Relaxed structures from a DFT study of a C dangling bond (backed by three Si) near the interface of SiO2 on the polar faces of 4H-SiC (model 2)

They can include metastable forms and reference structures, such as a clean host or a free molecule. Learned potentials proposed many of the starting structures, and made any amorphous part.

A periodic cell (C91H7O62Si119, net moment 1 μB), relaxed in HSE06:
279
Lattice="11.0972 0 0 -0.4268 11.089 0 -0.5752 0.4311 25.8088" pbc="T T T"
C 1.585 0.625 0.69
C 9.68 1.32 0.669
C 3.686 2.874 0.714
C 8.816 4.261 0.743
C 5.82 5.07 0.705
C 2.788 5.803 0.732
C 7.072 10.178 0.671
C 4.118 10.99 0.685
C 6.684 2.065 0.78
C 0.699 3.565 0.817
C -0.186 6.509 0.785
C 7.959 7.252 0.777
C 1.952 8.741 0.781
C 10.097 9.477 0.786
C 4.954 7.998 0.924
Si 3.265 1.14 1.347
Si 5.401 3.314 1.33
Si 3.664 9.246 1.315
Si 8.804 10.7 1.304
Si 6.252 0.351 1.358
Si 0.281 1.827 1.354
Si 8.393 2.543 1.355
Si 2.399 4.076 1.39
Si 10.505 4.782 1.413
Si 7.545 5.525 1.353
Si 4.505 6.271 1.355
Si 1.525 7.027 1.393
Si 9.654 7.757 1.386
Si 6.678 8.468 1.371
Si 0.703 9.994 1.35
C 6.245 0.351 3.245
C 3.263 1.116 3.238
C 0.27 1.832 3.246
C 8.389 2.564 3.245
C 5.397 3.327 3.228
C 7.526 5.525 3.247
C 3.676 9.256 3.232
C 0.695 9.99 3.244
C 8.788 10.708 3.213
C 2.403 4.062 3.269
C 10.509 4.792 3.286
C 4.526 6.265 3.255
C 1.544 7.02 3.272
C 9.659 7.753 3.269
C 6.678 8.488 3.265
Si 1.554 0.613 3.876
Si 9.66 1.336 3.865
Si 6.674 2.085 3.86
Si 3.692 2.836 3.877
Si 0.695 3.558 3.89
Si 8.801 4.29 3.882
Si 5.816 5.041 3.871
Si 2.823 5.784 3.89
Si -0.16 6.524 3.893
Si 7.954 7.253 3.879
Si 4.955 8.005 3.852
Si 1.97 8.757 3.869
Si 10.083 9.487 3.861
Si 7.097 10.214 3.87
Si 4.109 10.967 3.868
C 6.667 2.092 5.747
C 4.953 8 5.741
C 10.088 9.487 5.747
C 7.099 10.224 5.75
C 1.552 0.615 5.764
C 9.665 1.345 5.75
C 3.686 2.83 5.766
C 0.697 3.562 5.775
C 8.801 4.293 5.764
C 5.813 5.039 5.756
C 2.825 5.779 5.767
C -0.153 6.521 5.77
C 7.954 7.252 5.758
C 1.972 8.75 5.753
C 4.105 10.967 5.753
Si 10.94 0.117 6.393
Si 7.954 0.868 6.371
Si 4.966 1.599 6.394
Si 1.98 2.335 6.405
Si 10.086 3.067 6.4
Si 7.094 3.813 6.397
Si 4.108 4.555 6.402
Si 1.123 5.289 6.409
Si 9.24 6.016 6.383
Si 6.237 6.764 6.371
Si 3.242 7.508 6.375
Si 0.266 8.251 6.389
Si 8.383 8.987 6.367
Si 5.384 9.727 6.365
Si 2.401 10.47 6.393
C 8.384 8.987 8.245
C 5.383 9.725 8.247
C 7.957 0.884 8.251
C 4.968 1.6 8.292
C 1.978 2.336 8.3
C 10.089 3.071 8.296
C 7.093 3.818 8.295
C 4.106 4.556 8.299
C 1.125 5.288 8.305
C 9.254 6.007 8.261
C 6.239 6.761 8.255
C 3.228 7.501 8.253
C 0.265 8.248 8.284
C 2.399 10.47 8.287
C -0.588 11.206 8.289
Si 7.973 7.24 8.829
Si 4.931 7.986 8.837
Si 7.103 10.245 8.821
Si 1.543 0.612 8.92
Si 9.658 1.351 8.918
Si 6.676 2.095 8.919
Si 3.687 2.831 8.926
Si 0.697 3.565 8.932
Si 8.806 4.299 8.921
Si 5.81 5.05 8.923
Si 2.826 5.789 8.932
Si -0.153 6.522 8.921
Si 1.972 8.741 8.906
Si 10.081 9.476 8.902
Si 4.114 10.956 8.898
C 7.982 7.231 10.673
C 4.92 7.973 10.686
C 7.108 10.252 10.663
C 1.539 0.614 10.812
C 9.656 1.348 10.816
C 6.682 2.091 10.82
C 3.687 2.832 10.816
C 0.695 3.571 10.825
C 8.8 4.303 10.817
C 5.806 5.046 10.825
C 2.825 5.795 10.839
C -0.151 6.529 10.821
C 1.98 8.746 10.794
C 10.082 9.472 10.793
C 4.12 10.952 10.784
Si 6.669 8.487 11.095
Si 6.27 0.344 11.398
Si 3.26 1.095 11.415
Si 10.505 4.804 11.449
Si 7.52 5.562 11.412
Si 9.636 7.745 11.417
Si 3.706 9.215 11.4
Si 0.698 9.967 11.428
Si 8.783 10.696 11.398
Si 0.258 1.852 11.465
Si 8.389 2.578 11.478
Si 5.396 3.311 11.467
Si 2.404 4.065 11.465
Si 4.534 6.29 11.467
Si 1.554 7.044 11.474
C 6.665 8.477 12.818
C 6.299 0.312 13.303
C 3.27 1.081 13.295
C 10.492 4.819 13.337
C 7.503 5.597 13.307
C 9.602 7.744 13.347
C 3.755 9.207 13.302
C 0.701 9.964 13.322
C 8.762 10.661 13.293
C 0.243 1.863 13.386
C 8.401 2.581 13.417
C 5.403 3.287 13.388
C 2.408 4.069 13.364
C 4.544 6.301 13.449
C 1.551 7.085 13.393
Si 7.773 7.429 13.834
Si 7.043 9.97 13.815
Si 4.163 10.942 13.836
Si 1.544 0.613 13.907
Si 3.671 2.792 13.949
Si 5.203 8.067 13.855
Si 10.071 9.457 13.87
Si 9.647 1.261 13.997
Si 6.701 2.021 13.978
Si 0.677 3.61 13.989
Si 8.774 4.372 13.958
Si 5.837 5.041 13.952
Si 2.796 5.812 14.028
Si -0.183 6.548 13.951
Si 2.05 8.83 14.007
C 6.679 8.503 15.128
H 1.516 0.609 15.373
O 9.975 9.438 15.502
O 4.262 10.877 15.463
O 9.721 0.911 15.625
O 6.768 1.881 15.607
O 3.59 2.66 15.572
O 0.682 3.879 15.63
O 8.612 4.534 15.597
O 6.012 5.049 15.586
O -0.058 6.42 15.587
O 2.24 9.217 15.641
O 2.495 5.76 15.668
H 6.696 8.515 16.212
Si 1.003 5.37 16.251
Si 7.316 4.832 16.53
Si 3.188 10.253 16.496
Si 9.594 10.636 16.492
Si 3.574 2.015 17.044
O 2.933 0.506 17.14
Si 6.593 2.121 17.193
O 8.329 10.225 17.437
O 7.035 3.621 17.535
O 7.526 6.079 17.511
O -0.253 10.811 17.492
O 5.069 1.892 17.617
O 4.048 9.524 17.642
O 0.831 5.481 17.849
O 2.782 3.061 17.991
O 7.514 1.237 18.142
O 5.804 7.717 18.474
Si 7.925 11.115 18.741
Si 4.504 8.581 18.849
O 0.756 1.814 18.889
Si 6.914 6.631 18.893
Si 0.166 0.361 18.967
O 3.296 7.561 19.09
Si 1.943 2.766 19.341
Si 0.562 5.405 19.447
O 9.727 0.468 19.462
O 8.117 7.428 19.587
O 6.349 5.49 19.923
O 10.13 5.754 19.875
O -0.498 8.338 19.942
O 7.059 10.411 19.893
O 1.119 3.994 19.958
O 0.655 10.629 20.019
O 4.771 9.361 20.244
O 3.796 5.261 20.312
O 1.425 6.439 20.331
Si 9.514 7.194 20.32
O 5.32 0.822 20.389
O 2.938 2.117 20.424
Si 3.002 6.659 20.38
Si 5.705 10.575 20.755
Si 5.235 4.849 20.92
Si 0.185 9.416 20.947
Si 4.359 1.87 21.136
O 5.225 3.244 21.105
O 3.485 7.404 21.723
O 1.386 8.854 21.845
O 9.18 7.421 21.896
O 10.121 9.874 21.984
O 6.042 10.614 22.343
O 5.381 5.437 22.429
O 3.989 1.221 22.578
Si 2.698 8.427 22.673
Si 9.336 8.747 22.822
O 3.53 9.74 23.091
O 7.99 9.373 23.411
Si 7 10.628 23.645
Si 3.092 11.194 23.638
O 8.157 0.978 23.784
Si 5.502 4.715 23.862
O 1.48 11.078 23.881
O 7.013 4.202 23.979
O -0.418 1.159 24.102
O 1.894 2.507 24.15
O 4.578 3.385 24.059
O 2.703 4.947 24.082
O 2.443 7.644 24.059
O 10.213 8.297 24.104
O 9.347 3.367 24.218
O 8.965 6.003 24.231
O 0.452 6.031 24.253
Si 1.093 1.172 24.641
Si 9.282 1.798 24.611
Si 3.07 3.48 24.677
Si 8.385 4.578 24.711
Si 1.994 6.238 24.705
Si 10.254 6.827 24.766
O 4.141 0.549 25.069
O 5.222 5.769 25.077
O 6.25 10.378 25.059
H 6.102 2.447 25.496
H 0.121 4.019 25.532
H 7.367 7.705 25.491
H 1.342 9.157 25.497
H 9.551 9.857 25.505

A periodic cell (C91H7O62Si119, charge -1), relaxed in HSE06:
279
Lattice="11.0972 0 0 -0.4268 11.089 0 -0.5752 0.4311 25.8088" pbc="T T T"
C 1.589 0.624 0.697
C 9.678 1.316 0.669
C 3.687 2.873 0.721
C 8.815 4.26 0.746
C 5.817 5.074 0.714
C 2.789 5.807 0.74
C 7.071 10.177 0.681
C 4.118 10.981 0.7
C 6.68 2.067 0.789
C 0.702 3.564 0.827
C -0.191 6.511 0.793
C 7.951 7.257 0.787
C 4.951 7.999 0.807
C 1.96 8.74 0.793
C 10.099 9.477 0.794
Si 5.4 3.325 1.338
Si 4.525 6.35 1.326
Si 6.6 8.447 1.34
Si 3.718 9.19 1.296
Si 8.797 10.692 1.31
Si 6.249 0.346 1.363
Si 3.272 1.132 1.352
Si 0.282 1.826 1.355
Si 8.391 2.542 1.354
Si 2.405 4.086 1.394
Si 10.504 4.783 1.415
Si 7.538 5.534 1.355
Si 1.53 7.03 1.395
Si 9.641 7.758 1.388
Si 0.713 9.987 1.354
C 3.262 1.118 3.246
C 0.269 1.832 3.25
C 8.387 2.565 3.249
C 5.397 3.326 3.237
C 3.666 9.267 3.238
C 8.789 10.711 3.221
C 6.244 0.35 3.253
C 2.402 4.062 3.276
C 10.508 4.794 3.291
C 7.525 5.527 3.253
C 4.523 6.254 3.254
C 1.545 7.021 3.279
C 9.66 7.755 3.275
C 6.686 8.494 3.263
C 0.693 9.992 3.25
Si 4.954 8.006 3.814
Si 1.554 0.613 3.874
Si 9.659 1.335 3.864
Si 6.671 2.082 3.858
Si 3.691 2.837 3.876
Si 0.695 3.56 3.887
Si 8.796 4.294 3.88
Si 5.807 5.048 3.867
Si 2.834 5.787 3.884
Si -0.157 6.528 3.891
Si 7.947 7.264 3.872
Si 1.979 8.762 3.865
Si 10.083 9.488 3.859
Si 7.095 10.205 3.866
Si 4.103 10.959 3.867
C 4.952 8.001 5.734
C 1.551 0.616 5.768
C 9.664 1.346 5.755
C 6.667 2.094 5.752
C 3.686 2.831 5.771
C 0.696 3.563 5.779
C 8.801 4.293 5.767
C 5.814 5.039 5.761
C 2.822 5.78 5.772
C -0.155 6.521 5.774
C 7.953 7.252 5.762
C 1.968 8.75 5.759
C 10.087 9.487 5.752
C 7.098 10.226 5.755
C 4.105 10.97 5.76
Si 10.939 0.117 6.39
Si 7.952 0.868 6.369
Si 4.966 1.599 6.393
Si 1.979 2.336 6.402
Si 10.085 3.068 6.397
Si 7.092 3.815 6.395
Si 4.108 4.558 6.398
Si 1.123 5.291 6.405
Si 9.238 6.018 6.38
Si 6.233 6.768 6.363
Si 3.244 7.51 6.367
Si 0.266 8.251 6.387
Si 8.38 8.987 6.363
Si 5.382 9.724 6.358
Si 2.402 10.469 6.39
C 8.382 8.987 8.248
C 5.381 9.725 8.248
C 7.956 0.885 8.255
C 4.967 1.601 8.296
C 1.977 2.337 8.304
C 10.088 3.071 8.299
C 7.093 3.819 8.299
C 4.104 4.557 8.302
C 1.123 5.288 8.308
C 9.252 6.007 8.264
C 6.238 6.762 8.256
C 3.227 7.502 8.254
C 0.263 8.248 8.287
C 2.397 10.471 8.291
C -0.589 11.207 8.292
Si 7.971 7.24 8.825
Si 4.93 7.986 8.833
Si 7.101 10.245 8.817
Si 1.542 0.612 8.918
Si 9.656 1.352 8.915
Si 6.676 2.096 8.917
Si 3.686 2.833 8.923
Si 0.696 3.566 8.929
Si 8.805 4.3 8.918
Si 5.809 5.051 8.918
Si 2.825 5.791 8.927
Si -0.155 6.523 8.918
Si 1.971 8.741 8.902
Si 10.079 9.476 8.899
Si 4.113 10.956 8.894
C 7.981 7.231 10.674
C 4.919 7.973 10.687
C 7.106 10.252 10.664
C 1.537 0.615 10.814
C 9.655 1.349 10.818
C 6.681 2.091 10.822
C 3.685 2.833 10.818
C 0.693 3.571 10.827
C 8.799 4.303 10.819
C 5.805 5.047 10.827
C 2.824 5.795 10.84
C -0.153 6.529 10.824
C 1.979 8.746 10.795
C 10.08 9.472 10.796
C 4.119 10.953 10.786
Si 6.667 8.488 11.093
Si 6.268 0.344 11.395
Si 3.259 1.096 11.414
Si 10.503 4.804 11.448
Si 7.518 5.562 11.41
Si 9.634 7.745 11.415
Si 3.704 9.215 11.398
Si 0.697 9.967 11.426
Si 8.781 10.697 11.396
Si 0.257 1.853 11.463
Si 8.387 2.579 11.476
Si 5.394 3.312 11.465
Si 2.402 4.066 11.464
Si 4.532 6.29 11.464
Si 1.552 7.045 11.472
C 6.663 8.477 12.818
C 6.298 0.311 13.304
C 3.269 1.081 13.297
C 10.49 4.819 13.339
C 7.501 5.597 13.308
C 9.6 7.745 13.349
C 3.753 9.207 13.303
C 0.7 9.964 13.323
C 8.76 10.661 13.293
C 0.241 1.863 13.388
C 8.399 2.581 13.417
C 5.402 3.287 13.39
C 2.407 4.069 13.366
C 4.542 6.302 13.45
C 1.55 7.085 13.395
Si 7.771 7.429 13.833
Si 7.041 9.971 13.814
Si 4.162 10.941 13.836
Si 1.542 0.613 13.906
Si 3.67 2.792 13.949
Si 5.201 8.067 13.854
Si 10.069 9.458 13.869
Si 9.645 1.262 13.995
Si 6.699 2.021 13.976
Si 0.675 3.61 13.989
Si 8.772 4.372 13.957
Si 5.835 5.042 13.951
Si 2.795 5.813 14.028
Si -0.184 6.548 13.951
Si 2.049 8.829 14.006
C 6.677 8.503 15.128
H 1.515 0.609 15.373
O 9.973 9.44 15.502
O 4.262 10.875 15.464
O 9.717 0.913 15.624
O 6.766 1.882 15.605
O 3.588 2.658 15.574
O 0.681 3.88 15.632
O 8.608 4.532 15.597
O 6.008 5.049 15.586
O -0.059 6.42 15.588
O 2.239 9.215 15.643
O 2.494 5.76 15.669
H 6.692 8.514 16.212
Si 1.003 5.371 16.253
Si 7.312 4.832 16.529
Si 3.189 10.249 16.497
Si 9.591 10.638 16.49
Si 3.573 2.012 17.045
O 2.933 0.502 17.141
Si 6.591 2.12 17.191
O 8.327 10.226 17.436
O 7.029 3.621 17.534
O 7.524 6.077 17.511
O -0.256 10.817 17.489
O 5.068 1.887 17.616
O 4.046 9.519 17.644
O 0.832 5.481 17.849
O 2.783 3.057 17.994
O 7.517 1.24 18.137
O 5.806 7.715 18.471
Si 7.923 11.115 18.741
O 0.755 1.817 18.887
Si 6.914 6.628 18.896
Si 4.506 8.578 18.854
Si 0.164 0.363 18.966
O 3.302 7.554 19.092
Si 1.945 2.763 19.346
O 9.724 0.473 19.458
Si 0.567 5.407 19.45
O 8.121 7.425 19.581
O 6.347 5.486 19.921
O 10.134 5.756 19.874
O -0.497 8.338 19.933
O 7.055 10.412 19.888
O 1.119 3.993 19.957
O 0.653 10.629 20.01
O 4.777 9.357 20.246
O 3.799 5.257 20.316
O 1.432 6.437 20.332
Si 9.516 7.197 20.321
O 5.314 0.816 20.383
O 2.936 2.111 20.427
Si 3.009 6.658 20.39
Si 5.705 10.575 20.763
Si 5.237 4.842 20.928
Si 0.192 9.414 20.943
Si 4.357 1.861 21.146
O 5.225 3.235 21.094
O 3.499 7.403 21.725
O 1.407 8.853 21.812
O 9.179 7.426 21.892
O 10.133 9.867 21.982
O 6.052 10.625 22.342
O 5.394 5.423 22.432
O 3.993 1.21 22.581
Si 2.701 8.425 22.676
Si 9.341 8.747 22.828
O 3.532 9.739 23.078
O 7.997 9.385 23.401
Si 7.016 10.649 23.646
O 8.188 0.997 23.74
Si 3.1 11.184 23.654
Si 5.515 4.697 23.87
O 1.484 11.076 23.881
O 4.577 3.376 24.049
O 7.029 4.178 23.963
O 2.39 7.635 24.032
O -0.404 1.163 24.104
O 2.707 4.95 24.091
O 10.219 8.287 24.101
O 1.903 2.506 24.153
O 9.366 3.375 24.226
O 8.959 6.004 24.23
O 0.442 6.008 24.268
Si 9.294 1.802 24.611
Si 1.104 1.171 24.651
Si 3.075 3.483 24.687
Si 8.387 4.576 24.716
Si 1.987 6.237 24.721
Si 10.252 6.819 24.778
O 4.141 0.552 25.077
O 5.25 5.742 25.081
O 6.28 10.442 25.057
H 6.096 2.445 25.506
H 0.124 4.021 25.542
H 7.353 7.7 25.5
H 1.352 9.148 25.51
H 9.55 9.859 25.513

A periodic cell (C91H7O62Si119, charge +1), relaxed in HSE06:
279
Lattice="11.0972 0 0 -0.4268 11.089 0 -0.5752 0.4311 25.8088" pbc="T T T"
C 1.583 0.625 0.685
C 9.68 1.322 0.668
C 3.685 2.873 0.708
C 8.817 4.261 0.739
C 5.823 5.069 0.696
C 2.785 5.802 0.728
C 7.068 10.178 0.664
C 4.123 10.996 0.671
C 6.687 2.065 0.771
C 0.697 3.565 0.808
C -0.187 6.507 0.778
C 7.958 7.248 0.773
C 1.946 8.738 0.774
C 10.094 9.475 0.779
C 4.948 8 1.102
Si 3.258 1.146 1.342
Si 5.401 3.306 1.324
Si 3.623 9.284 1.322
Si 0.694 10 1.347
Si 8.81 10.705 1.3
Si 6.255 0.357 1.355
Si 0.279 1.828 1.351
Si 8.396 2.543 1.353
Si 2.393 4.067 1.385
Si 10.504 4.78 1.409
Si 7.55 5.518 1.351
Si 4.487 6.217 1.367
Si 1.517 7.022 1.39
Si 9.661 7.756 1.382
Si 6.729 8.483 1.394
C 6.248 0.354 3.238
C 3.265 1.114 3.231
C 0.272 1.83 3.241
C 8.39 2.563 3.241
C 5.398 3.328 3.221
C 7.53 5.522 3.242
C 3.686 9.246 3.242
C 0.695 9.989 3.238
C 8.788 10.707 3.208
C 2.403 4.062 3.263
C 10.511 4.79 3.281
C 4.529 6.276 3.267
C 1.541 7.018 3.266
C 9.658 7.752 3.264
C 6.671 8.484 3.283
Si 1.554 0.613 3.878
Si 9.663 1.336 3.866
Si 6.678 2.089 3.861
Si 3.692 2.837 3.878
Si 0.694 3.556 3.892
Si 8.806 4.285 3.884
Si 5.83 5.032 3.874
Si 2.808 5.78 3.892
Si -0.164 6.519 3.895
Si 7.965 7.24 3.885
Si 4.958 8.004 3.885
Si 1.956 8.749 3.871
Si 10.083 9.486 3.863
Si 7.102 10.229 3.875
Si 4.116 10.981 3.87
C 9.666 1.344 5.746
C 6.668 2.092 5.743
C 1.975 8.749 5.748
C 10.089 9.486 5.743
C 7.1 10.221 5.747
C 4.106 10.963 5.747
C 1.554 0.614 5.76
C 3.687 2.829 5.761
C 0.698 3.561 5.771
C 8.803 4.292 5.76
C 5.813 5.04 5.752
C 2.828 5.779 5.763
C -0.152 6.52 5.766
C 7.954 7.252 5.756
C 4.954 7.999 5.751
Si 10.941 0.117 6.396
Si 7.957 0.871 6.374
Si 4.968 1.6 6.397
Si 1.98 2.334 6.408
Si 10.088 3.066 6.403
Si 7.097 3.811 6.401
Si 4.109 4.552 6.405
Si 1.121 5.286 6.412
Si 9.243 6.013 6.388
Si 6.241 6.761 6.38
Si 3.24 7.506 6.382
Si 0.265 8.25 6.392
Si 8.386 8.987 6.371
Si 5.386 9.729 6.373
Si 2.401 10.471 6.396
C 7.958 0.883 8.248
C 8.385 8.986 8.243
C 5.384 9.726 8.246
C 4.968 1.599 8.288
C 1.98 2.336 8.297
C 10.09 3.07 8.294
C 7.094 3.818 8.293
C 4.107 4.556 8.296
C 1.127 5.287 8.302
C 9.255 6.007 8.259
C 6.241 6.759 8.255
C 3.227 7.501 8.252
C 0.267 8.248 8.28
C 2.4 10.469 8.284
C -0.587 11.206 8.286
Si 7.976 7.239 8.834
Si 4.932 7.985 8.841
Si 7.105 10.245 8.825
Si 1.544 0.611 8.924
Si 9.66 1.351 8.921
Si 6.677 2.094 8.923
Si 3.687 2.831 8.929
Si 0.698 3.564 8.935
Si 8.807 4.298 8.925
Si 5.811 5.048 8.928
Si 2.827 5.788 8.937
Si -0.151 6.522 8.925
Si 1.972 8.742 8.91
Si 10.082 9.477 8.906
Si 4.115 10.956 8.902
C 7.984 7.23 10.673
C 4.922 7.972 10.685
C 7.109 10.252 10.662
C 1.54 0.614 10.81
C 9.657 1.348 10.814
C 6.683 2.09 10.818
C 3.688 2.832 10.814
C 0.696 3.571 10.822
C 8.801 4.302 10.816
C 5.807 5.046 10.825
C 2.826 5.794 10.838
C -0.15 6.529 10.819
C 1.981 8.746 10.793
C 10.083 9.471 10.792
C 4.122 10.952 10.783
Si 6.67 8.487 11.097
Si 6.271 0.343 11.401
Si 3.261 1.095 11.418
Si 7.521 5.561 11.415
Si 9.637 7.745 11.42
Si 3.707 9.215 11.403
Si 0.699 9.967 11.431
Si 8.785 10.696 11.401
Si 0.259 1.852 11.467
Si 8.39 2.578 11.482
Si 5.397 3.31 11.47
Si 2.405 4.065 11.467
Si 10.506 4.804 11.451
Si 4.535 6.289 11.471
Si 1.555 7.044 11.477
C 6.665 8.477 12.818
C 6.3 0.312 13.303
C 3.271 1.081 13.294
C 10.492 4.819 13.337
C 7.504 5.597 13.306
C 9.604 7.745 13.347
C 3.755 9.207 13.301
C 0.702 9.965 13.321
C 8.763 10.661 13.293
C 0.244 1.863 13.385
C 8.402 2.58 13.417
C 5.405 3.287 13.388
C 2.409 4.068 13.363
C 4.545 6.301 13.447
C 1.552 7.085 13.392
Si 7.774 7.429 13.835
Si 7.044 9.97 13.817
Si 4.164 10.942 13.837
Si 1.544 0.613 13.909
Si 5.204 8.066 13.857
Si 10.072 9.457 13.873
Si 9.648 1.26 13.999
Si 6.702 2.021 13.982
Si 3.673 2.792 13.951
Si 0.678 3.61 13.991
Si 8.775 4.372 13.961
Si 5.838 5.041 13.954
Si 2.797 5.812 14.03
Si -0.182 6.548 13.953
Si 2.051 8.83 14.008
C 6.68 8.503 15.128
H 1.516 0.61 15.375
O 9.976 9.438 15.503
O 4.263 10.877 15.463
O 9.725 0.91 15.625
O 6.77 1.88 15.609
O 3.593 2.661 15.573
O 0.683 3.88 15.63
O 8.611 4.535 15.597
O 6.013 5.05 15.586
O -0.057 6.421 15.587
O 2.24 9.218 15.639
O 2.496 5.76 15.668
H 6.697 8.516 16.212
Si 1.004 5.371 16.252
Si 7.316 4.833 16.532
Si 3.187 10.255 16.496
Si 9.597 10.635 16.494
Si 3.576 2.016 17.045
O 2.932 0.508 17.138
Si 6.594 2.121 17.197
O 8.329 10.227 17.439
O 7.034 3.623 17.537
O 7.525 6.082 17.512
O -0.25 10.809 17.495
O 5.07 1.89 17.62
O 4.046 9.525 17.642
O 0.832 5.482 17.849
O 2.783 3.062 17.992
O 7.516 1.24 18.149
O 5.803 7.721 18.479
Si 7.928 11.115 18.743
Si 4.501 8.584 18.848
O 0.757 1.812 18.895
Si 6.915 6.636 18.892
Si 0.168 0.359 18.97
O 3.293 7.564 19.092
Si 1.942 2.769 19.339
Si 0.56 5.404 19.445
O 9.73 0.461 19.469
O 8.116 7.432 19.593
O 6.35 5.494 19.925
O 10.128 5.752 19.875
O -0.498 8.337 19.95
O 7.06 10.411 19.898
O 1.118 3.996 19.96
O 0.659 10.629 20.026
O 4.762 9.366 20.247
O 3.793 5.262 20.315
O 1.421 6.439 20.335
Si 9.514 7.192 20.319
O 5.326 0.829 20.394
O 2.939 2.124 20.427
Si 2.996 6.659 20.376
Si 5.703 10.575 20.75
Si 5.235 4.855 20.915
Si 0.181 9.419 20.951
Si 4.36 1.878 21.131
O 5.227 3.252 21.119
O 3.475 7.402 21.726
O 9.182 7.417 21.9
O 1.372 8.858 21.871
O 10.114 9.879 21.987
O 6.032 10.608 22.346
O 5.377 5.449 22.428
O 3.987 1.23 22.579
Si 2.697 8.43 22.672
Si 9.331 8.746 22.816
O 3.532 9.74 23.103
O 7.984 9.363 23.419
Si 6.988 10.612 23.641
Si 3.09 11.199 23.626
O 8.136 0.964 23.813
Si 5.494 4.722 23.852
O 1.481 11.078 23.886
O 7.004 4.21 23.99
O -0.427 1.153 24.101
O 1.885 2.51 24.149
O 4.579 3.389 24.067
O 2.704 4.947 24.078
O 2.471 7.652 24.078
O 10.206 8.303 24.108
O 9.338 3.361 24.213
O 0.458 6.042 24.246
O 8.967 6 24.23
Si 1.085 1.173 24.632
Si 9.274 1.792 24.607
Si 3.067 3.478 24.667
Si 8.384 4.577 24.703
Si 1.998 6.242 24.691
Si 10.254 6.83 24.755
O 4.144 0.552 25.064
O 5.209 5.782 25.075
O 6.234 10.338 25.063
H 6.106 2.449 25.488
H 0.118 4.017 25.523
H 7.362 7.715 25.487
H 1.341 9.164 25.49
H 9.55 9.856 25.498
